Relaxed crystal structures

BaP2O6 (P212121), relaxed in r2SCAN:
{"group": "P2_12_12_1", "cell": {"a": 4.511, "b": 8.351, "c": 13.435}, "sites": [["Ba", "4a", 0.0105, 0.0549, 0.1242], ["P", "4a", 0.0368, 0.3238, 0.6535], ["P", "4a", 0.0412, 0.9707, 0.3954], ["O", "4a", -0.0003, 0.8687, 0.7402], ["O", "4a", 0.0248, 0.8813, 0.2998], ["O", "4a", 0.0308, 0.6604, 0.8828], ["O", "4a", 0.0383, 0.3814, 0.0123], ["O", "4a", 0.1318, 0.6387, 0.1154], ["O", "4a", 0.1342, 0.9561, 0.9155]]}

BaP2O6 (Pna21), relaxed in r2SCAN:
{"group": "Pna2_1", "cell": {"a": 8.35, "b": 13.446, "c": 4.514}, "sites": [["Ba", "4a", 0.6958, 0.6246, 0.4895], ["P", "4a", 0.0745, 0.6531, 0.0293], ["P", "4a", 0.2798, 0.6039, 0.5321], ["O", "4a", 0.1115, 0.6142, 0.3599], ["O", "4a", 0.2071, 0.5849, 0.8576], ["O", "4a", 0.1189, 0.7594, -0.0046], ["O", "4a", 0.911, 0.6169, 0.9623], ["O", "4a", 0.369, 0.6994, 0.5107], ["O", "4a", 0.369, 0.5114, 0.4556]]}

Ba2P2O7 (P-62m), relaxed in r2SCAN:
{"group": "P-62m", "cell": {"a": 9.329, "c": 7.184}, "sites": [["Ba", "3f", 0.6156, 0, 0], ["Ba", "3g", 0.2903, 0, 0.5], ["P", "2e", 0, 0, 0.2207], ["P", "4h", "1/3", "2/3", 0.2747], ["O", "1a", 0, 0, 0], ["O", "2d", "1/3", "2/3", 0.5], ["O", "6i", 0.8434, 0, 0.2803], ["O", "12l", 0.1845, 0.5036, 0.2176]]}

Ba2Be(PO4)2 (Pc), relaxed in r2SCAN:
{"group": "Pc", "cell": {"a": 4.784, "b": 9.115, "c": 8.586, "beta": 90.24}, "sites": [["Ba", "2a", 0.03, -0.0043, 0.49], ["Ba", "2a", 0.6211, 0.5667, 0.5154], ["Be", "2a", 0.1001, 0.6528, 0.1634], ["P", "2a", 0.128, 0.3512, 0.3067], ["P", "2a", 0.5872, 0.8129, 0.2383], ["O", "2a", 0.0228, 0.3446, 0.4782], ["O", "2a", 0.9987, 0.4968, 0.2378], ["O", "2a", 1.0179, 0.2211, 0.213], ["O", "2a", 0.4429, 0.3649, 0.3049], ["O", "2a", 0.4349, 0.6683, 0.1927], ["O", "2a", 0.913, 0.7847, 0.2401], ["O", "2a", 0.513, 0.8472, 0.4071], ["O", "2a", 0.5216, 0.9348, 0.1253]]}

Ba3Y(PO4)3 (R3c), relaxed in r2SCAN:
{"group": "R3c", "cell": {"a": 14.851, "c": 9.392}, "sites": [["Y", "6a", 0, 0, 0.144], ["Ba", "18b", 0.2076, 0.9079, 0.289], ["P", "18b", 0.1958, 0.157, 0.4022], ["O", "18b", 0.1079, 0.1243, 0.2911], ["O", "18b", 0.1474, 0.1426, 0.5525], ["O", "18b", 0.2756, 0.2713, 0.3707], ["O", "18b", 0.2487, 0.0915, 0.388]]}

BaP2O6 (P1), relaxed in r2SCAN:
{"group": "P1", "cell": {"a": 4.607, "b": 5.46, "c": 5.431, "alpha": 87.44, "beta": 91.78, "gamma": 89.16}, "sites": [["Ba", "1a", 0.5, 0, 0], ["P", "1a", 0.0502, 0.4759, 0.2308], ["P", "1a", 0.5673, 0.5734, 0.5482], ["O", "1a", 0.3825, 0.4433, 0.3327], ["O", "1a", 0.8834, 0.4702, 0.4875], ["O", "1a", 0.0058, 0.7196, 0.1005], ["O", "1a", 0.9919, 0.2455, 0.1035], ["O", "1a", 0.5459, 0.8457, 0.5048], ["O", "1a", 0.4913, 0.4707, 0.7944]]}
